Relaxed structures: ScAu3O6

In ScAu3O6, one Au atom in 9 (site 1 of 3) was replaced by Zn or Pt. All runs used one cell of 30 atoms, in which the atoms and the lattice relaxed.

ScAu3O6 (P-1), relaxed in PBEsol:
{"group": "P-1", "cell": {"a": 4.352, "b": 5.704, "c": 5.816, "alpha": 112.13, "beta": 93.1, "gamma": 90.81}, "sites": [["Au", "1a", 0, 0, 0], ["Au", "1e", 0.5, 0.5, 0], ["Au", "1f", 0.5, 0, 0.5], ["O", "2i", 0.178, 0.1435, 0.349], ["O", "2i", 0.243, 0.6905, 0.845], ["O", "2i", 0.3158, 0.6546, 0.3247], ["Sc", "1g", 0, 0.5, 0.5]]}

ScAu3O6 (P-1), relaxed in r2SCAN+rVV10:
{"group": "P-1", "cell": {"a": 4.301, "b": 5.699, "c": 5.853, "alpha": 112.39, "beta": 93.76, "gamma": 91.85}, "sites": [["Au", "1a", 0, 0, 0], ["Au", "1e", 0.5, 0.5, 0], ["Au", "1f", 0.5, 0, 0.5], ["O", "2i", 0.1677, 0.1402, 0.354], ["O", "2i", 0.2564, 0.6997, 0.8464], ["O", "2i", 0.3117, 0.6505, 0.3196], ["Sc", "1g", 0, 0.5, 0.5]]}

Zn substituting for Au (site 1 of 3) in ScAu3O6 (P-1), 1 in 9, relaxed in r2SCAN:
30
Lattice="4.3524 -5.7066 -0.0527 -4.5254 -2.1367 -5.2919 4.3853 3.6684 -5.3745" pbc="T T T"
O 0.697 -0.097 -9.933
O 3.346 -4.282 -8.94
O 2.839 -1.533 -8.891
Sc -0.127 -0.239 -8.083
Au 2.068 -3.134 -8.013
O 1.28 -4.725 -7.154
O 1.347 1.005 -7.151
O 0.774 -1.918 -7.125
O 5.226 -1.9 -7.143
O 3.422 -0.486 -6.16
O -0.997 -0.489 -6.134
Au 2.073 -4.953 -5.364
Au -0.11 -2.088 -5.353
Au 4.323 -2.087 -5.366
Au 2.14 0.778 -5.355
O 0.791 -3.689 -4.56
O 5.209 -3.686 -4.585
O 2.866 -5.18 -3.568
O -1.014 -2.275 -3.576
O 3.438 -2.257 -3.594
O 2.933 0.55 -3.565
Sc -0.087 -3.922 -2.672
Au 2.144 -1.041 -2.706
Sc 4.34 -3.936 -2.636
Au -2.263 -1.068 -2.646
O 1.374 -2.642 -1.828
O 0.866 0.107 -1.779
O 3.515 -4.078 -0.786
Au 2.176 -2.853 -0.026
Zn 0 0 0

Zn substituting for Au (site 1 of 3) in ScAu3O6 (P-1), 1 in 9, relaxed in PBEsol:
30
Lattice="4.3438 -5.683 -0.0452 -4.5244 -2.127 -5.2811 4.3708 3.6556 -5.3536" pbc="T T T"
O 0.685 -0.092 -9.895
O 3.332 -4.259 -8.9
O 2.822 -1.521 -8.863
Sc -0.142 -0.233 -8.059
Au 2.052 -3.114 -7.982
O 1.264 -4.7 -7.126
O 0.76 -1.902 -7.102
O 5.208 -1.885 -7.115
O 1.332 1.004 -7.125
O -1.016 -0.496 -6.123
O 3.397 -0.493 -6.144
Au 2.061 -4.93 -5.343
Au -0.118 -2.077 -5.334
Au 4.308 -2.077 -5.346
Au 2.129 0.775 -5.337
O 5.206 -3.658 -4.557
O 0.793 -3.662 -4.536
O 2.859 -5.158 -3.555
O -1.018 -2.269 -3.565
O 3.43 -2.252 -3.578
O 2.926 0.545 -3.554
Sc -0.09 -3.905 -2.663
Au 2.139 -1.041 -2.698
Sc 4.332 -3.921 -2.621
Au -2.262 -1.064 -2.641
O 1.368 -2.633 -1.817
O 0.859 0.104 -1.78
O 3.505 -4.062 -0.785
Au 2.172 -2.842 -0.023
Zn 0 0 0

Zn substituting for Au (site 1 of 3) in ScAu3O6 (P-1), 1 in 9, relaxed in r2SCAN+rVV10:
30
Lattice="4.1292 -5.6842 -0.1958 -4.3134 -2.2779 -5.1138 4.5105 3.7867 -5.4263" pbc="T T T"
O 0.836 -0.21 -9.896
O 3.254 -4.381 -9.08
O 3.017 -1.573 -8.823
Au 2.17 -3.159 -7.999
Sc 0.106 -0.281 -7.993
O 1.284 -4.713 -7.173
O 5.449 -1.752 -7.086
O 1.488 1.085 -7.147
O 1.097 -1.857 -6.939
O 3.62 -0.336 -6.166
O -0.708 -0.433 -6.026
Au 2.066 -4.985 -5.387
Au 4.331 -2.043 -5.438
Au -0.005 -2.133 -5.297
Au 2.26 0.81 -5.349
O 5.035 -3.743 -4.71
O 0.706 -3.84 -4.57
O 3.229 -2.318 -3.797
O 2.838 -5.26 -3.589
O -1.122 -2.423 -3.65
O 3.043 0.537 -3.563
Sc -0.092 -3.981 -2.655
Sc 4.221 -3.894 -2.743
Au 2.156 -1.016 -2.737
Au -2.157 -1.139 -2.557
O 1.309 -2.602 -1.913
O 1.073 0.206 -1.656
O 3.49 -3.966 -0.84
Au 2.065 -2.842 -0.098
Zn 0 0 0

Pt substituting for Au (site 1 of 3) in ScAu3O6 (P-1), 1 in 9, spin-polarized, relaxed in r2SCAN:
30
Lattice="4.394 -5.7733 0.0202 -4.566 -2.0901 -5.446 4.1617 3.5783 -5.301" pbc="T T T"
O 0.628 -0.025 -9.919
O 2.637 -1.599 -8.957
O 3.26 -4.36 -8.946
Au 1.913 -3.217 -8.073
Sc -0.26 -0.349 -8.089
O 1.179 -4.829 -7.171
O 0.549 -2.062 -7.245
O 4.899 -2.082 -7.195
O 1.12 0.937 -7.124
O 3.125 -0.652 -6.162
O -1.224 -0.636 -6.226
Au 2.018 -5.024 -5.385
Au -0.185 -2.133 -5.39
Au 4.174 -2.152 -5.337
Au 1.972 0.738 -5.342
O 0.864 -3.633 -4.565
O 5.213 -3.649 -4.501
O 2.87 -5.223 -3.603
O 2.811 0.544 -3.556
O -0.909 -2.203 -3.532
O 3.441 -2.223 -3.481
Sc -0.086 -3.932 -2.713
Au 2.077 -1.068 -2.654
Au -2.283 -1.045 -2.723
Sc 4.249 -3.936 -2.638
O 1.352 -2.686 -1.77
O 0.73 0.075 -1.781
O 3.362 -4.26 -0.808
Au 2.197 -2.887 0.01
Pt 0 0 0

Pt substituting for Au (site 1 of 3) in ScAu3O6 (P-1), 1 in 9, spin-polarized, relaxed in PBEsol:
30
Lattice="4.3259 -5.7328 -0.0281 -4.4958 -2.1212 -5.345 4.2638 3.6355 -5.3434" pbc="T T T"
O 0.69 -0.049 -9.912
O 3.272 -4.347 -8.953
O 2.732 -1.565 -8.907
Au 1.986 -3.176 -8.04
Sc -0.162 -0.308 -8.033
O 1.22 -4.776 -7.157
O 0.699 -1.982 -7.157
O 5.065 -1.954 -7.16
O 1.235 0.989 -7.132
O -1.071 -0.561 -6.169
O 3.282 -0.538 -6.167
Au 2.033 -4.99 -5.37
Au -0.135 -2.121 -5.357
Au 4.229 -2.098 -5.36
Au 2.061 0.772 -5.346
O 0.811 -3.681 -4.55
O 5.165 -3.658 -4.548
O 2.859 -5.208 -3.585
O -0.971 -2.265 -3.557
O 3.395 -2.237 -3.56
O 2.874 0.557 -3.559
Sc -0.085 -3.927 -2.687
Sc 4.256 -3.91 -2.683
Au -2.248 -1.061 -2.673
Au 2.107 -1.042 -2.677
O 1.362 -2.653 -1.81
O 0.822 0.129 -1.763
O 3.404 -4.17 -0.804
Au 2.163 -2.866 -0.014
Pt 0 0 0

Pt substituting for Au (site 1 of 3) in ScAu3O6 (P-1), 1 in 9, spin-polarized, relaxed in r2SCAN+rVV10:
30
Lattice="4.3838 -5.7793 0.0471 -4.5476 -2.0612 -5.5117 4.0109 3.4996 -5.2413" pbc="T T T"
O 0.596 0.007 -9.91
O 2.534 -1.643 -8.971
O 3.186 -4.384 -8.902
Au 1.818 -3.25 -8.069
Sc -0.342 -0.376 -8.101
O 0.427 -2.112 -7.284
O 1.094 -4.852 -7.15
O 4.71 -2.179 -7.186
O 0.996 0.88 -7.08
O -1.34 -0.704 -6.252
O 2.943 -0.767 -6.138
Au 1.969 -5.036 -5.388
Au -0.226 -2.139 -5.404
Au 4.073 -2.202 -5.301
Au 1.878 0.695 -5.318
O 0.904 -3.574 -4.568
O 5.187 -3.637 -4.454
O 2.851 -5.221 -3.626
O 2.753 0.511 -3.555
O -0.863 -2.162 -3.52
O 3.421 -2.229 -3.422
Au -2.274 -1.031 -2.756
Sc -0.082 -3.92 -2.732
Sc 4.189 -3.965 -2.605
Au 2.029 -1.09 -2.636
O 0.661 0.043 -1.804
O 1.313 -2.698 -1.735
O 3.251 -4.348 -0.796
Au 2.192 -2.89 0.024
Pt 0 0 0
